Relaxed surfaces of TiMo (Pm-3m)

Miller indices refer to the conventional cell with roughly a = 3.2 Å. A slab's termination, or an adsorbate's site, needn't be the most stable one. Unless it was free, the lattice is the bulk crystal's, which may come from another functional.

A (100) slab (6 Mo and 6 Ti atoms), relaxed in RPBE with the first 6 atoms held:
12
Lattice="3.1871 0 0 0 6.3743 0 0 0 22.6678" pbc="T T F"
Mo 1.594 2.009 6.139
Mo 1.594 4.366 6.139
Ti 0 0 7.61
Ti 0 3.187 7.888
Mo 1.594 1.594 9.287
Mo 1.594 4.781 9.287
Ti 0 0 10.897
Ti 0 3.187 10.965
Mo 1.594 1.595 12.56
Mo 1.594 4.78 12.56
Ti 0 0 13.934
Ti 0 3.187 13.96

A (100) slab (6 Mo and 6 Ti atoms), relaxed in RPBE with the first 6 atoms held:
12
Lattice="3.1871 0 0 0 6.3743 0 0 0 22.6678" pbc="T T F"
Ti 0 0 6.265
Ti 0 3.187 6.263
Mo 1.594 1.595 7.649
Mo 1.594 4.78 7.649
Ti 0 0 9.287
Ti 0 3.187 9.287
Mo 1.594 1.518 10.947
Mo 1.594 4.856 10.947
Ti 0 3.187 12.298
Ti 0 0 12.638
Mo 1.594 2.013 14.054
Mo 1.594 4.361 14.054

A (100) slab with CO added as an adsorbate (1 C, 12 Mo, 1 O and 12 Ti atoms), relaxed in RPBE with the first 12 atoms held:
26
Lattice="6.3743 0 0 0 6.3743 0 0 0 22.6678" pbc="T T F"
Mo 1.594 2.009 6.139
Mo 4.781 2.009 6.139
Mo 1.594 4.366 6.139
Mo 4.781 4.366 6.139
Ti 0 0 7.61
Ti 3.187 0 7.61
Ti 0 3.187 7.888
Ti 3.187 3.187 7.888
Mo 1.594 1.594 9.287
Mo 4.781 1.594 9.287
Mo 1.594 4.781 9.287
Mo 4.781 4.781 9.287
Ti 3.207 6.343 10.869
Ti 6.354 6.343 10.869
Ti 3.206 3.19 10.99
Ti 6.354 3.19 10.99
Mo 1.592 1.552 12.383
Mo 1.592 4.735 12.536
Mo 4.779 1.554 12.56
Mo 4.78 4.727 12.575
Ti 0.056 6.359 13.98
Ti 3.127 6.361 13.979
Ti 0.116 2.983 14.117
Ti 3.061 2.987 14.117
C 1.589 1.373 14.659
O 1.59 2.59 15.455

A (100) slab with CO added as an adsorbate (1 C, 12 Mo, 1 O and 12 Ti atoms), relaxed in RPBE with the first 12 atoms held:
26
Lattice="6.3743 0 0 0 6.3743 0 0 0 22.6678" pbc="T T F"
Ti 0 0 6.265
Ti 3.187 0 6.265
Ti 0 3.187 6.263
Ti 3.187 3.187 6.263
Mo 1.594 1.595 7.649
Mo 4.781 1.595 7.649
Mo 1.594 4.78 7.649
Mo 4.781 4.78 7.649
Ti 0 0 9.287
Ti 3.187 0 9.287
Ti 0 3.187 9.287
Ti 3.187 3.187 9.287
Mo 1.595 1.542 10.917
Mo 4.785 1.542 10.917
Mo 1.587 4.8 10.937
Mo 4.793 4.799 10.936
Ti 0.004 3.172 12.349
Ti 3.192 3.146 12.398
Ti 3.192 6.336 12.508
Ti 0.004 6.353 12.554
Mo 1.572 1.766 14.002
Mo 4.813 1.765 14.002
Mo 1.625 4.527 14.054
Mo 4.76 4.528 14.055
C 0.004 3.05 14.704
O 0.004 4.146 15.516
